Relaxed crystal structures

ScIn5Al6O18 (Cm), relaxed in r2SCAN:
{"group": "Cm", "cell": {"a": 12.8, "b": 9.455, "c": 5.913, "beta": 101.37}, "sites": [["Sc", "2a", 0.3486, 0, 0.6942], ["In", "4b", 0.3476, 0.3323, 0.6896], ["In", "2a", 0.6528, 0, 0.3099], ["In", "4b", 0.6527, 0.3335, 0.3123], ["Al", "2a", 0.0896, 0, 0.7906], ["Al", "4b", 0.088, 0.3339, 0.7903], ["Al", "2a", 0.9109, 0, 0.2091], ["Al", "4b", 0.9106, 0.334, 0.2103], ["O", "2a", 0.1536, 0, 0.0803], ["O", "4b", 0.1543, 0.333, 0.0784], ["O", "2a", 0.8456, 0, 0.9201], ["O", "4b", 0.8479, 0.3389, 0.9183], ["O", "2a", 0.4803, 0, 0.2543], ["O", "4b", 0.479, 0.3329, 0.2511], ["O", "2a", 0.5176, 0, 0.7477], ["O", "4b", 0.5206, 0.3335, 0.747], ["O", "2a", 0.8303, 0, 0.4243], ["O", "4b", 0.8306, 0.3355, 0.4257], ["O", "2a", 0.1728, 0, 0.5805], ["O", "4b", 0.1696, 0.3337, 0.5768]]}

InAlO3 (C2/c), relaxed in r2SCAN:
{"group": "C2/c", "cell": {"a": 9.722, "b": 9.192, "c": 5.353, "beta": 100.89}, "sites": [["In", "4e", 0, 0.9043, 0.25], ["In", "4e", 0, 0.2899, 0.25], ["Al", "8f", 0.3046, 0.088, 0.204], ["O", "8f", 0.1178, 0.0922, 0.1355], ["O", "8f", 0.3815, 0.2367, 0.3798], ["O", "8f", 0.3563, 0.0653, 0.9033]]}

InGaO3 (C2/c), relaxed in r2SCAN:
{"group": "C2/c", "cell": {"a": 9.861, "b": 9.284, "c": 5.468, "beta": 100.45}, "sites": [["In", "4e", 0, 0.9058, 0.25], ["In", "4e", 0, 0.2851, 0.25], ["Ga", "8f", 0.3059, 0.091, 0.2032], ["O", "8f", 0.1137, 0.0912, 0.1303], ["O", "8f", 0.3831, 0.243, 0.3875], ["O", "8f", 0.36, 0.0716, 0.8954]]}

BeIn2SiO6 (P21/c), relaxed in r2SCAN:
{"group": "P2_1/n", "cell": {"a": 9.428, "b": 9.069, "c": 5.18, "beta": 102.13}, "sites": [["In", "4e", -0.0097, 0.9007, 0.257], ["In", "4e", 0.9948, 0.3024, 0.2593], ["Si", "4e", 0.3033, 0.0802, 0.2114], ["Be", "4e", 0.2968, 0.9084, 0.7141], ["O", "4e", 0.1238, 0.0909, 0.1479], ["O", "4e", 0.1201, 0.9025, 0.6458], ["O", "4e", 0.377, 0.2268, 0.3656], ["O", "4e", 0.374, 0.7719, 0.8708], ["O", "4e", 0.3487, 0.055, 0.925], ["O", "4e", 0.3529, 0.9416, 0.4141]]}

ScIn5GaAl5O18 (Cm), relaxed in r2SCAN:
{"group": "Cm", "cell": {"a": 12.826, "b": 9.487, "c": 5.929, "beta": 101.45}, "sites": [["Sc", "2a", 0.3487, 0, 0.6941], ["In", "4b", 0.3477, 0.3309, 0.6893], ["In", "2a", 0.6522, 0, 0.3105], ["In", "4b", 0.6538, 0.3329, 0.3121], ["Al", "2a", 0.0896, 0, 0.7904], ["Al", "4b", 0.0885, 0.334, 0.7907], ["Ga", "2a", 0.9122, 0, 0.2093], ["Al", "4b", 0.9101, 0.3359, 0.2096], ["O", "2a", 0.1525, 0, 0.081], ["O", "4b", 0.155, 0.3337, 0.0786], ["O", "2a", 0.842, 0, 0.9121], ["O", "4b", 0.8473, 0.3395, 0.9179], ["O", "2a", 0.48, 0, 0.2538], ["O", "4b", 0.4819, 0.3265, 0.2531], ["O", "2a", 0.5178, 0, 0.7479], ["O", "4b", 0.5207, 0.3335, 0.7484], ["O", "2a", 0.8284, 0, 0.4311], ["O", "4b", 0.8306, 0.3362, 0.4253], ["O", "2a", 0.1726, 0, 0.5803], ["O", "4b", 0.1695, 0.3332, 0.5767]]}
